Relaxed surfaces of Cs2La4IrSi11 (P-6m2)

Miller indices refer to the conventional cell with roughly a = 8.1 Å, c = 15.2 Å. A slab's termination, or an adsorbate's site, needn't be the most stable one. Unless it was free, the lattice is the bulk crystal's, which may come from another functional.

A (0001) slab with Cs4 beyond the crystal's formula (8 Cs, 2 Ir, 8 La and 22 Si atoms), relaxed in r2SCAN:
40
Lattice="8.0889 0 0 -4.0444 7.0052 0 0 0 31.9717" pbc="T T F"
Cs 0 0 8.529
Cs -2.013 3.508 8.518
Cs 2.013 3.508 8.518
Cs 0 6.994 8.518
Si 4.044 2.335 11.044
Si 0 2.335 11.093
Si -2.023 5.838 11.093
Si 2.023 5.838 11.093
Si 2.027 1.17 11.678
Si 6.062 1.17 11.678
Si 0 4.67 11.687
Si 4.044 4.664 11.678
La 0 0 13.81
La 4.044 0.004 13.791
La 2.026 3.5 13.791
La 6.063 3.5 13.791
Si 2.024 1.168 15.986
Si 6.065 1.168 15.986
Si 0 2.339 15.986
Ir 4.044 2.335 15.986
Ir 0 4.67 15.986
Si 4.044 4.669 15.986
Si -2.019 5.836 15.986
Si 2.019 5.836 15.986
La 0 0 18.162
La 4.044 0.004 18.181
La 2.026 3.5 18.181
La 6.063 3.5 18.181
Si 2.027 1.17 20.294
Si 6.062 1.17 20.294
Si 0 4.67 20.285
Si 4.044 4.664 20.294
Si 0 2.335 20.879
Si 4.044 2.335 20.928
Si -2.023 5.838 20.879
Si 2.023 5.838 20.879
Cs 0 0 23.442
Cs -2.013 3.508 23.453
Cs 2.013 3.508 23.453
Cs 0 6.994 23.453

A (0001) slab with Cs6 beyond the crystal's formula (14 Cs, 4 Ir, 16 La and 44 Si atoms), relaxed in r2SCAN:
78
Lattice="8.0889 0 0 0 14.0103 0 0 0 31.9717" pbc="T T F"
Cs 2.027 10.493 8.438
Cs 4.109 0.136 8.452
Cs 8.005 0.167 8.465
Cs 2 3.505 8.502
Cs 4.116 6.816 8.506
Cs 8.018 6.823 8.506
Cs 6.059 10.521 8.469
Si 4.075 2.37 11.011
Si 4.046 9.323 11.031
Si 8.085 9.323 10.999
Si 2.02 12.87 10.999
Si 6.067 12.86 11.049
Si 8.068 2.366 11.072
Si 2.023 5.826 11.1
Si 6.068 5.798 11.117
Si 0.006 11.674 11.64
Si 4.036 11.679 11.649
Si 2.031 1.196 11.662
Si 6.061 1.183 11.709
Si 4.043 4.66 11.739
Si 2.017 8.173 11.673
Si 6.068 8.157 11.673
Si 0.003 4.668 11.758
La 0.003 0.008 13.801
La 4.043 0.005 13.777
La 2.03 3.495 13.815
La 6.058 3.501 13.828
La 4.043 7.004 13.818
La 8.088 7.02 13.797
La 2.019 10.508 13.762
La 6.069 10.511 13.76
Si 2.021 1.17 15.992
Si 6.064 1.168 15.993
Ir 4.043 2.338 16
Si 8.087 2.341 16.002
Si 4.043 4.672 16.019
Ir 8.088 4.672 16.022
Si 2.018 5.837 16.002
Si 6.07 5.838 15.999
Si 2.019 8.174 15.979
Si 6.066 8.175 15.98
Si 4.043 9.346 15.97
Ir 8.088 9.343 15.972
Ir 4.043 11.677 15.95
Si 8.088 11.677 15.953
Si 2.026 12.844 15.973
Si 6.062 12.842 15.969
La 2.014 10.506 18.144
La 4.043 0.015 18.175
La 8.088 -0.001 18.154
La 2.024 3.506 18.212
La 6.064 3.503 18.21
La 4.047 7.013 18.171
La 8.087 7.01 18.194
La 6.075 10.501 18.157
Si 4.047 11.674 20.214
Si 8.088 11.665 20.232
Si 2.024 1.152 20.298
Si 6.061 1.168 20.299
Si 4.05 4.668 20.332
Si 8.08 4.673 20.323
Si 2.017 8.189 20.263
Si 6.076 8.201 20.309
Si 0.002 2.318 20.941
Si 2.022 5.855 20.922
Si 4.023 9.371 20.899
Si 2.023 12.803 20.855
Si 6.067 12.831 20.872
Si 4.04 2.318 20.972
Si 6.064 5.865 20.972
Si 0.03 9.376 20.961
Cs 2.014 3.516 23.502
Cs 6.071 3.488 23.533
Cs 0.064 7.142 23.52
Cs 3.961 7.172 23.507
Cs 6.045 10.51 23.469
Cs 0.071 13.821 23.466
Cs 3.974 13.828 23.466

A (0001) slab with Cs2 beyond the crystal's formula (6 Cs, 2 Ir, 8 La and 22 Si atoms), relaxed in r2SCAN:
38
Lattice="8.0889 0 0 -4.0444 7.0052 0 0 0 31.9717" pbc="T T F"
Cs 2.006 3.512 8.441
Cs 0 6.983 8.443
Cs 4.036 6.998 8.456
Si -0.019 2.348 11.018
Si 4.065 2.347 10.98
Si -2.02 5.817 11.021
Si 2.022 5.838 11.057
Si 2.027 1.171 11.665
Si 6.062 1.179 11.699
Si -0.006 4.667 11.727
Si 4.051 4.66 11.698
La 0.001 0 13.804
La 4.045 0.01 13.784
La 2.032 3.498 13.782
La 6.06 3.499 13.803
Si 2.022 1.165 15.978
Si 6.067 1.165 15.993
Si 0 2.337 15.986
Ir 4.044 2.335 15.986
Ir 0 4.669 15.986
Si 4.044 4.671 15.986
Si -2.018 5.836 15.997
Si 2.018 5.836 15.975
La 4.044 0.01 18.187
La 8.088 0 18.168
La 2.029 3.499 18.169
La 6.057 3.498 18.19
Si 0.006 4.667 20.245
Si 2.027 1.179 20.272
Si 6.062 1.171 20.307
Si 4.037 4.66 20.274
Si -2.022 5.838 20.915
Si 0.019 2.348 20.954
Si 4.024 2.347 20.992
Si 2.02 5.817 20.95
Cs -2.006 3.512 23.531
Cs -4.036 6.998 23.516
Cs 0 6.983 23.529

A (0001) slab with Cs2 beyond the crystal's formula (10 Cs, 4 Ir, 16 La and 44 Si atoms), relaxed in r2SCAN:
74
Lattice="8.0889 0 0 0 14.0103 0 0 0 31.9717" pbc="T T F"
Cs 6.044 8.019 8.152
Cs 1.983 3.984 8.339
Cs 4.122 0.035 8.383
Cs 8.012 0.057 8.4
Cs 2.037 10.228 8.36
Si 4.054 2.437 10.921
Si 8.082 2.436 10.959
Si 6.076 5.891 10.972
Si 4.084 9.376 11.008
Si 8.053 9.375 10.979
Si 2.024 12.883 10.974
Si 6.068 12.884 11.019
Si 2.027 5.966 11.057
Si 2.029 1.249 11.643
Si 6.063 1.25 11.661
Si 0.008 4.757 11.735
Si 4.048 4.754 11.692
Si 2.02 8.273 11.732
Si 0.001 11.713 11.687
Si 4.046 11.719 11.719
Si 6.075 8.205 11.783
La 4.048 0.075 13.75
La 0.001 0.068 13.772
La 2.037 3.571 13.769
La 6.058 3.578 13.773
La 0.014 7.08 13.826
La 4.036 7.07 13.835
La 2.019 10.571 13.793
La 6.075 10.567 13.804
Si 2.024 1.236 15.951
Si 6.069 1.238 15.953
Si 0.003 2.407 15.966
Ir 4.045 2.403 15.964
Ir 0.003 4.738 15.993
Si 4.047 4.737 15.988
Si 2.022 5.904 16.012
Si 6.072 5.905 16.006
Si 2.024 8.243 16.019
Si 6.069 8.241 16.02
Ir 0.001 9.408 16.007
Si 4.047 9.412 16.006
Si 0.003 11.743 15.984
Ir 4.047 11.743 15.978
Si 2.027 12.91 15.966
Si 6.066 12.909 15.96
La 4.059 0.075 18.146
La 8.081 0.065 18.137
La 2.03 3.562 18.168
La 6.064 3.566 18.179
La 0.003 7.08 18.222
La 4.046 7.073 18.2
La 2.014 10.583 18.198
La 6.081 10.576 18.203
Si 2.03 1.2 20.188
Si 6.065 1.268 20.239
Si 4.052 11.762 20.236
Si 0.002 4.714 20.252
Si 4.045 4.708 20.284
Si 2.019 8.255 20.31
Si 6.073 8.254 20.329
Si 0.003 11.759 20.279
Si 6.072 12.971 20.915
Si 0.04 2.371 20.963
Si 4.008 2.37 20.992
Si 2.023 5.879 20.953
Si 6.068 5.878 20.998
Si 4.038 9.441 21.013
Si 2.031 12.896 20.999
Si 0.01 9.442 21.051
Cs 6.082 3.223 23.612
Cs 0.078 7.04 23.589
Cs 3.967 7.062 23.572
Cs 6.027 10.989 23.633
Cs 2 1.014 23.82

A (0001) slab (8 Cs, 4 Ir, 16 La and 44 Si atoms), relaxed in r2SCAN:
72
Lattice="8.0889 0 0 -4.0444 7.0052 0 0 0 47.5634" pbc="T T F"
Cs 8.032 0.033 8.444
Cs 1.874 3.588 8.43
Si 4.063 2.324 10.908
Si -1.992 5.82 10.956
Si -0.005 2.335 11.06
Si 2.02 5.842 11.06
Si 2.05 1.156 11.685
Si 6.051 1.177 11.709
Si 4.068 4.651 11.685
Si -0.003 4.672 11.754
La 4.05 0.007 13.793
La 2.038 3.494 13.772
La 6.064 3.494 13.793
La -4.039 7.002 13.787
Si 2.027 1.167 15.982
Si 6.073 1.164 15.99
Si 0.006 2.337 15.983
Ir 4.051 2.331 15.99
Ir 0.002 4.669 15.987
Si 4.048 4.666 15.982
Si -2.017 5.835 15.991
Si 2.024 5.831 15.983
La 4.049 0.007 18.184
La 2.035 3.495 18.183
La 6.063 3.495 18.184
La -4.04 7.002 18.171
Si 0.005 4.667 20.239
Si 2.031 1.167 20.279
Si 6.068 1.167 20.28
Si 4.049 4.663 20.279
Si 0.005 2.333 20.955
Si 4.049 2.333 20.969
Si -2.016 5.834 20.955
Si 2.026 5.834 20.955
Cs -2.013 3.502 23.782
Cs 2.021 3.503 23.782
Cs -4.04 7.002 23.782
Cs 0.005 6.997 23.782
Si 0.005 2.333 26.608
Si 4.049 2.333 26.594
Si -2.016 5.834 26.609
Si 2.026 5.834 26.608
Si 2.031 1.167 27.284
Si 6.068 1.167 27.284
Si 0.005 4.667 27.324
Si 4.049 4.663 27.284
La 4.049 0.007 29.379
La 2.035 3.495 29.38
La 6.063 3.495 29.379
La -4.04 7.002 29.393
Si 2.027 1.167 31.582
Si 6.073 1.164 31.573
Si 0.006 2.337 31.58
Ir 4.051 2.331 31.574
Ir 0.002 4.669 31.577
Si 4.048 4.666 31.582
Si -2.017 5.835 31.573
Si 2.024 5.831 31.58
La 4.05 0.007 33.771
La 2.038 3.494 33.791
La 6.064 3.494 33.771
La -4.039 7.002 33.776
Si -0.003 4.672 35.809
Si 2.05 1.156 35.878
Si 6.051 1.177 35.855
Si 4.068 4.651 35.878
Si -0.005 2.335 36.503
Si 2.02 5.842 36.503
Si -1.992 5.82 36.608
Si 4.063 2.324 36.655
Cs 8.032 0.033 39.12
Cs 1.874 3.588 39.133

A (0001) slab with Cs6IrLa4Si9 beyond the crystal's formula (20 Cs, 8 Ir, 32 La and 86 Si atoms), relaxed in r2SCAN:
146
Lattice="8.0889 0 0 0 14.0103 0 0 0 47.5634" pbc="T T F"
Cs 1.983 3.665 8.394
Cs 6.106 3.665 8.394
Cs 4.044 13.488 8.434
Cs 4.044 7.441 8.498
Cs 0 13.752 8.467
Cs 0 9.333 9.203
Si 4.044 2.278 10.933
Si 0 2.297 10.975
Si 2.045 5.847 11.09
Si 6.044 5.847 11.09
Si 1.979 12.782 11.138
Si 6.11 12.782 11.138
Si 4.044 9.238 11.395
Si 4.044 4.576 11.639
Si 2.04 1.143 11.654
Si 6.048 1.143 11.654
Si 0 4.65 11.681
Si 2.002 8.125 11.748
Si 6.087 8.125 11.748
Si 4.044 11.63 11.722
Si 0 11.661 11.805
La 2.026 3.469 13.776
La 6.062 3.469 13.776
La 4.044 6.949 13.789
La 0 6.981 13.77
La 2.006 10.456 13.798
La 6.082 10.456 13.798
La 0 14.008 13.795
La 4.044 13.977 13.79
Si 2.022 1.139 15.985
Si 6.066 1.139 15.985
Si 0 2.311 15.994
Ir 4.044 2.3 15.978
Ir 0 4.637 15.964
Si 4.044 4.63 15.991
Si 2.018 5.796 15.999
Si 6.071 5.796 15.999
Si 2.022 8.134 15.976
Si 6.067 8.134 15.976
Ir 0 9.31 16.012
Si 4.044 9.307 16.007
Si 0 11.649 15.983
Ir 4.044 11.643 15.961
Si 2.025 12.812 15.986
Si 6.064 12.812 15.986
La 2.031 3.461 18.189
La 6.058 3.461 18.189
La 0 6.984 18.184
La 4.044 6.967 18.178
La 2.017 10.475 18.182
La 6.072 10.475 18.182
La 0 13.982 18.17
La 4.044 13.982 18.181
Si 0 4.637 20.237
Si 4.044 11.642 20.249
Si 2.027 1.136 20.278
Si 6.062 1.136 20.278
Si 4.044 4.631 20.284
Si 2.019 8.141 20.275
Si 6.07 8.141 20.275
Si 0 11.638 20.273
Si 0 2.302 20.955
Si 4.044 2.299 20.971
Si 2.021 5.803 20.954
Si 6.068 5.803 20.954
Si 0 9.307 20.971
Si 4.044 9.306 20.955
Si 2.022 12.809 20.954
Si 6.067 12.809 20.954
Cs 2.017 3.471 23.782
Cs 6.072 3.471 23.782
Cs 0 6.966 23.782
Cs 4.044 6.97 23.782
Cs 2.027 10.477 23.782
Cs 6.062 10.477 23.782
Cs 0 13.977 23.782
Cs 4.044 13.969 23.782
Si 0 2.302 26.608
Si 4.044 2.299 26.593
Si 2.021 5.803 26.609
Si 6.068 5.803 26.609
Si 0 9.307 26.593
Si 4.044 9.306 26.609
Si 2.022 12.809 26.609
Si 6.067 12.809 26.609
Si 2.027 1.136 27.286
Si 6.062 1.136 27.286
Si 0 4.637 27.326
Si 4.044 4.631 27.279
Si 2.019 8.141 27.289
Si 6.07 8.141 27.289
Si 0 11.638 27.29
Si 4.044 11.642 27.315
La 2.031 3.461 29.374
La 6.058 3.461 29.374
La 0 6.984 29.379
La 4.044 6.967 29.385
La 2.017 10.475 29.381
La 6.072 10.475 29.381
La 0 13.982 29.393
La 4.044 13.982 29.383
Si 2.022 1.139 31.579
Si 6.066 1.139 31.579
Si 0 2.311 31.569
Ir 4.044 2.3 31.585
Ir 0 4.637 31.6
Si 4.044 4.63 31.572
Si 2.018 5.796 31.564
Si 6.071 5.796 31.564
Si 2.022 8.134 31.587
Si 6.067 8.134 31.587
Ir 0 9.31 31.552
Si 4.044 9.307 31.556
Si 0 11.649 31.58
Ir 4.044 11.643 31.602
Si 2.025 12.812 31.578
Si 6.064 12.812 31.578
La 2.026 3.469 33.788
La 6.062 3.469 33.788
La 4.044 6.949 33.774
La 0 6.981 33.793
La 2.006 10.456 33.765
La 6.082 10.456 33.765
La 0 14.008 33.768
La 4.044 13.977 33.774
Si 2.002 8.125 35.815
Si 6.087 8.125 35.815
Si 4.044 11.63 35.842
Si 0 11.661 35.759
Si 2.04 1.143 35.909
Si 6.048 1.143 35.909
Si 0 4.65 35.882
Si 4.044 4.576 35.925
Si 4.044 9.238 36.169
Si 1.979 12.782 36.426
Si 6.11 12.782 36.426
Si 2.045 5.847 36.474
Si 6.044 5.847 36.474
Si 0 2.297 36.589
Si 4.044 2.278 36.63
Cs 0 9.333 38.36
Cs 4.044 7.441 39.065
Cs 4.044 13.488 39.13
Cs 0 13.752 39.096
Cs 1.983 3.665 39.17
Cs 6.106 3.665 39.17

A (0001) slab with Cs4IrLa4Si9 beyond the crystal's formula (18 Cs, 8 Ir, 32 La and 86 Si atoms), relaxed in r2SCAN:
144
Lattice="8.0889 0 0 0 14.0103 0 0 0 47.5634" pbc="T T F"
Cs 2.017 3.59 8.396
Cs 6.072 3.59 8.396
Cs 4.044 7.629 8.602
Cs 0 13.572 8.659
Cs 0 9.111 9.16
Si 4.044 11.608 10.873
Si 0 2.312 10.973
Si 4.044 2.284 10.952
Si 2.052 5.843 11.085
Si 6.036 5.843 11.085
Si 2.044 12.809 11.545
Si 6.045 12.809 11.545
Si 4.044 9.276 11.646
Si 0 11.616 11.641
Si 2.04 1.174 11.661
Si 6.049 1.174 11.661
Si 4.044 4.578 11.659
Si 0 4.657 11.674
Si 2.003 8.121 11.761
Si 6.086 8.121 11.761
La 2.022 3.459 13.789
La 6.067 3.459 13.789
La 4.044 6.931 13.814
La 0 6.978 13.779
La 2.004 10.477 13.793
La 6.084 10.477 13.793
La 0 13.98 13.834
La 4.044 13.959 13.822
Ir 4.044 11.64 15.939
Si 2.022 1.135 15.998
Si 6.067 1.135 15.998
Si 0 2.305 15.991
Ir 4.044 2.293 15.984
Ir 0 4.631 16
Si 4.044 4.624 16.011
Si 2.018 5.791 16.005
Si 6.071 5.791 16.005
Si 2.022 8.13 15.978
Si 6.067 8.13 15.978
Ir 0 9.3 16.018
Si 4.044 9.302 16.008
Si 0 11.638 15.963
Si 2.023 12.807 16.018
Si 6.065 12.807 16.018
La 2.028 3.461 18.202
La 6.061 3.461 18.202
La 0 6.97 18.194
La 4.044 6.962 18.185
La 2.006 10.458 18.178
La 6.083 10.458 18.178
La 0 13.977 18.187
La 4.044 13.999 18.19
Si 4.044 11.637 20.245
Si 2.026 1.135 20.292
Si 6.063 1.135 20.292
Si 0 4.633 20.258
Si 4.044 4.627 20.295
Si 2.016 8.135 20.283
Si 6.073 8.135 20.283
Si 0 11.63 20.279
Si 4.044 9.305 20.935
Si 2.024 12.802 20.937
Si 6.065 12.802 20.937
Si 0 2.298 20.97
Si 4.044 2.297 20.983
Si 2.022 5.8 20.965
Si 6.067 5.8 20.965
Si 0 9.302 20.978
Cs 2.018 3.47 23.782
Cs 6.071 3.47 23.782
Cs 0 6.961 23.782
Cs 4.044 6.978 23.782
Cs 2.03 10.471 23.782
Cs 6.059 10.471 23.782
Cs 0 13.962 23.782
Cs 4.044 13.964 23.782
Si 0 2.298 26.593
Si 4.044 2.297 26.581
Si 2.022 5.8 26.598
Si 6.067 5.8 26.598
Si 0 9.302 26.585
Si 4.044 9.305 26.628
Si 2.024 12.802 26.626
Si 6.065 12.802 26.626
Si 2.026 1.135 27.271
Si 6.063 1.135 27.271
Si 0 4.633 27.306
Si 4.044 4.627 27.269
Si 2.016 8.135 27.281
Si 6.073 8.135 27.281
Si 0 11.63 27.285
Si 4.044 11.637 27.318
La 2.028 3.461 29.362
La 6.061 3.461 29.362
La 0 6.97 29.369
La 4.044 6.962 29.378
La 2.006 10.458 29.385
La 6.083 10.458 29.385
La 0 13.977 29.376
La 4.044 13.999 29.373
Ir 0 9.3 31.545
Si 2.023 12.807 31.545
Si 6.065 12.807 31.545
Si 2.022 1.135 31.565
Si 6.067 1.135 31.565
Si 0 2.305 31.573
Ir 4.044 2.293 31.579
Ir 0 4.631 31.564
Si 4.044 4.624 31.553
Si 2.018 5.791 31.559
Si 6.071 5.791 31.559
Si 2.022 8.13 31.585
Si 6.067 8.13 31.585
Si 4.044 9.302 31.555
Si 0 11.638 31.6
Ir 4.044 11.64 31.624
La 4.044 6.931 33.749
La 0 13.98 33.729
La 4.044 13.959 33.742
La 2.022 3.459 33.775
La 6.067 3.459 33.775
La 0 6.978 33.785
La 2.004 10.477 33.77
La 6.084 10.477 33.77
Si 2.003 8.121 35.803
Si 6.086 8.121 35.803
Si 2.04 1.174 35.903
Si 6.049 1.174 35.903
Si 4.044 4.578 35.905
Si 0 4.657 35.889
Si 4.044 9.276 35.917
Si 0 11.616 35.923
Si 2.044 12.809 36.019
Si 6.045 12.809 36.019
Si 2.052 5.843 36.479
Si 6.036 5.843 36.479
Si 0 2.312 36.591
Si 4.044 2.284 36.612
Si 4.044 11.608 36.69
Cs 0 9.111 38.403
Cs 0 13.572 38.904
Cs 4.044 7.629 38.961
Cs 2.017 3.59 39.167
Cs 6.072 3.59 39.167

A (0001) slab with Cs2IrLa4Si9 beyond the crystal's formula (16 Cs, 8 Ir, 32 La and 86 Si atoms), relaxed in r2SCAN:
142
Lattice="8.0889 0 0 0 14.0103 0 0 0 47.5634" pbc="T T F"
Cs 2.049 10.32 8.438
Cs 6.04 10.32 8.438
Cs 0 0.535 8.575
Cs 4.044 2.561 9.123
Si 0 4.592 10.927
Si 0 9.286 11.041
Si 4.044 9.282 11.049
Si 1.998 12.818 11.054
Si 6.091 12.818 11.054
Si 2.008 5.802 11.488
Si 6.081 5.802 11.488
Si 0 2.247 11.621
Si 2.063 1.111 11.686
Si 6.026 1.111 11.686
Si 4.044 4.687 11.746
Si 2.003 8.158 11.695
Si 6.085 8.158 11.695
Si 0 11.586 11.67
Si 4.044 11.64 11.686
La 4.044 13.984 13.747
La 2.04 3.461 13.779
La 6.049 3.461 13.779
La 0 6.948 13.829
La 2.023 10.457 13.794
La 6.066 10.457 13.794
La 0 13.939 13.782
La 4.044 6.997 13.863
Ir 0 4.631 15.935
Si 2.023 1.121 15.956
Si 6.066 1.121 15.956
Si 0 2.293 15.999
Ir 4.044 2.291 16.009
Si 4.044 4.627 15.96
Si 2.021 5.797 16.024
Si 6.068 5.797 16.024
Si 2.019 8.139 16.009
Si 6.069 8.139 16.009
Ir 0 9.3 15.996
Si 4.044 9.311 16.019
Si 0 11.63 16.008
Ir 4.044 11.634 15.989
Si 2.027 12.794 15.992
Si 6.062 12.794 15.992
La 2.04 3.444 18.171
La 6.049 3.444 18.171
La 0 6.99 18.197
La 4.044 6.965 18.194
La 2.015 10.469 18.207
La 6.074 10.469 18.207
La 0 13.968 18.172
La 4.044 13.969 18.179
Si 0 4.625 20.238
Si 2.03 1.125 20.273
Si 6.059 1.125 20.273
Si 4.044 4.619 20.276
Si 2.02 8.138 20.294
Si 6.069 8.138 20.294
Si 0 11.633 20.295
Si 4.044 11.638 20.257
Si 0 2.293 20.928
Si 2.02 5.792 20.934
Si 6.069 5.792 20.934
Si 4.044 2.29 20.975
Si 0 9.302 20.982
Si 4.044 9.303 20.974
Si 2.023 12.804 20.965
Si 6.066 12.804 20.965
Cs 2.015 3.459 23.782
Cs 6.074 3.459 23.782
Cs 0 6.957 23.782
Cs 4.044 6.951 23.782
Cs 2.025 10.475 23.782
Cs 6.064 10.475 23.782
Cs 0 13.982 23.782
Cs 4.044 13.964 23.782
Si 0 2.293 26.635
Si 4.044 2.29 26.589
Si 2.02 5.792 26.629
Si 6.069 5.792 26.629
Si 0 9.302 26.582
Si 4.044 9.303 26.59
Si 2.023 12.804 26.598
Si 6.066 12.804 26.598
Si 2.03 1.125 27.291
Si 6.059 1.125 27.291
Si 0 4.625 27.326
Si 4.044 4.619 27.288
Si 2.02 8.138 27.269
Si 6.069 8.138 27.269
Si 0 11.633 27.269
Si 4.044 11.638 27.306
La 2.04 3.444 29.393
La 6.049 3.444 29.393
La 0 6.99 29.367
La 4.044 6.965 29.369
La 2.015 10.469 29.357
La 6.074 10.469 29.357
La 0 13.968 29.392
La 4.044 13.969 29.384
Si 2.021 5.797 31.54
Si 6.068 5.797 31.54
Si 4.044 9.311 31.544
Si 2.023 1.121 31.607
Si 6.066 1.121 31.607
Si 0 2.293 31.564
Ir 4.044 2.291 31.554
Ir 0 4.631 31.629
Si 4.044 4.627 31.603
Si 2.019 8.139 31.554
Si 6.069 8.139 31.554
Ir 0 9.3 31.568
Si 0 11.63 31.555
Ir 4.044 11.634 31.575
Si 2.027 12.794 31.572
Si 6.062 12.794 31.572
La 0 6.948 33.734
La 4.044 6.997 33.701
La 2.04 3.461 33.784
La 6.049 3.461 33.784
La 2.023 10.457 33.769
La 6.066 10.457 33.769
La 0 13.939 33.781
La 4.044 13.984 33.817
Si 4.044 4.687 35.818
Si 2.063 1.111 35.878
Si 6.026 1.111 35.878
Si 0 2.247 35.943
Si 2.003 8.158 35.869
Si 6.085 8.158 35.869
Si 0 11.586 35.893
Si 4.044 11.64 35.878
Si 2.008 5.802 36.076
Si 6.081 5.802 36.076
Si 0 9.286 36.523
Si 4.044 9.282 36.514
Si 1.998 12.818 36.509
Si 6.091 12.818 36.509
Si 0 4.592 36.637
Cs 4.044 2.561 38.44
Cs 0 0.535 38.988
Cs 2.049 10.32 39.125
Cs 6.04 10.32 39.125

A (0001) slab with Cs8IrLa4Si9 beyond the crystal's formula (22 Cs, 8 Ir, 32 La and 86 Si atoms), relaxed in r2SCAN:
148
Lattice="8.0889 0 0 0 14.0103 0 0 0 47.5634" pbc="T T F"
Cs 6.079 3.331 8.444
Cs 3.537 0.031 8.515
Cs 1.921 3.499 8.505
Cs 4.102 7.151 8.502
Cs 8.018 7.18 8.47
Cs 2.127 10.527 8.554
Cs 6.849 12.648 9.16
Si 6.054 5.807 11.027
Si 4.037 2.34 11.078
Si 8.026 2.289 11.095
Si 2 5.835 11.052
Si 8.082 9.38 11.116
Si 4.031 9.343 11.208
Si 1.964 12.719 11.293
Si 6.015 1.125 11.647
Si 4.128 11.709 11.556
Si 1.992 1.135 11.675
Si -0.001 4.647 11.685
Si 4.005 4.678 11.681
Si 2.009 8.131 11.678
Si 6.067 8.148 11.687
Si 0.006 11.583 11.963
La 4.031 13.981 13.735
La 2.009 3.47 13.797
La 6.04 3.475 13.759
La 4.047 6.978 13.827
La 8.08 6.986 13.801
La 2.112 10.464 13.794
La 6.052 10.452 13.799
La 8.069 13.99 13.796
Si 2.016 1.131 15.96
Si 6.053 1.134 15.961
Ir 4.035 2.303 15.995
Si 8.077 2.305 15.986
Ir 0.002 4.636 15.992
Si 4.041 4.635 15.987
Si 2.019 5.803 15.999
Si 6.069 5.795 15.986
Si 2.024 8.138 15.992
Si 6.067 8.131 16.001
Ir 0 9.298 16.02
Si 4.05 9.304 16.032
Si 0.002 11.631 15.98
Ir 4.043 11.638 16.017
Si 2.021 12.804 15.984
Si 6.063 12.804 15.968
La 2.03 3.457 18.181
La 6.053 3.458 18.179
La 0 6.977 18.192
La 4.045 6.962 18.182
La 2.009 10.463 18.19
La 6.085 10.463 18.193
La 4.041 13.988 18.171
La 8.082 13.976 18.162
Si 8.087 4.63 20.242
Si 4.045 11.639 20.239
Si 2.022 1.129 20.271
Si 6.061 1.131 20.272
Si 4.041 4.623 20.282
Si 2.018 8.135 20.286
Si 6.07 8.136 20.288
Si 0 11.637 20.285
Si 4.041 2.292 20.968
Si 8.086 2.293 20.95
Si 2.018 5.795 20.955
Si 6.066 5.795 20.953
Si 4.044 9.305 20.956
Si 8.088 9.302 20.978
Si 2.024 12.806 20.953
Si 6.064 12.806 20.952
Cs 2.014 3.463 23.782
Cs 6.068 3.462 23.782
Cs 4.042 6.965 23.782
Cs 8.085 6.957 23.782
Cs 2.026 10.475 23.782
Cs 6.06 10.475 23.782
Cs -0.001 13.971 23.782
Cs 4.044 13.964 23.782
Si 4.041 2.292 26.595
Si 8.086 2.293 26.613
Si 2.018 5.795 26.608
Si 6.066 5.795 26.61
Si 4.044 9.305 26.607
Si 8.088 9.302 26.585
Si 2.024 12.806 26.61
Si 6.064 12.806 26.611
Si 2.022 1.129 27.293
Si 6.061 1.131 27.292
Si 4.041 4.623 27.281
Si 8.087 4.63 27.322
Si 2.018 8.135 27.278
Si 6.07 8.136 27.276
Si 0 11.637 27.279
Si 4.045 11.639 27.325
La 2.03 3.457 29.383
La 6.053 3.458 29.384
La 0 6.977 29.371
La 4.045 6.962 29.381
La 2.009 10.463 29.373
La 6.085 10.463 29.37
La 4.041 13.988 29.392
La 8.082 13.976 29.402
Ir 0 9.298 31.543
Si 4.05 9.304 31.531
Ir 4.043 11.638 31.546
Si 2.016 1.131 31.604
Si 6.053 1.134 31.602
Ir 4.035 2.303 31.568
Si 8.077 2.305 31.577
Ir 0.002 4.636 31.571
Si 4.041 4.635 31.576
Si 2.019 5.803 31.564
Si 6.069 5.795 31.578
Si 2.024 8.138 31.572
Si 6.067 8.131 31.563
Si 0.002 11.631 31.583
Si 2.021 12.804 31.579
Si 6.063 12.804 31.595
La 4.047 6.978 33.736
La 2.009 3.47 33.767
La 6.04 3.475 33.805
La 8.08 6.986 33.762
La 2.112 10.464 33.769
La 6.052 10.452 33.765
La 4.031 13.981 33.828
La 8.069 13.99 33.767
Si 0.006 11.583 35.601
Si 1.992 1.135 35.888
Si 6.015 1.125 35.916
Si -0.001 4.647 35.878
Si 4.005 4.678 35.882
Si 2.009 8.131 35.886
Si 6.067 8.148 35.876
Si 4.128 11.709 36.007
Si 1.964 12.719 36.27
Si 4.031 9.343 36.355
Si 8.082 9.38 36.447
Si 4.037 2.34 36.485
Si 8.026 2.289 36.468
Si 2 5.835 36.511
Si 6.054 5.807 36.537
Cs 6.849 12.648 38.403
Cs 3.537 0.031 39.049
Cs 2.127 10.527 39.009
Cs 6.079 3.331 39.12
Cs 1.921 3.499 39.058
Cs 4.102 7.151 39.062
Cs 8.018 7.18 39.094
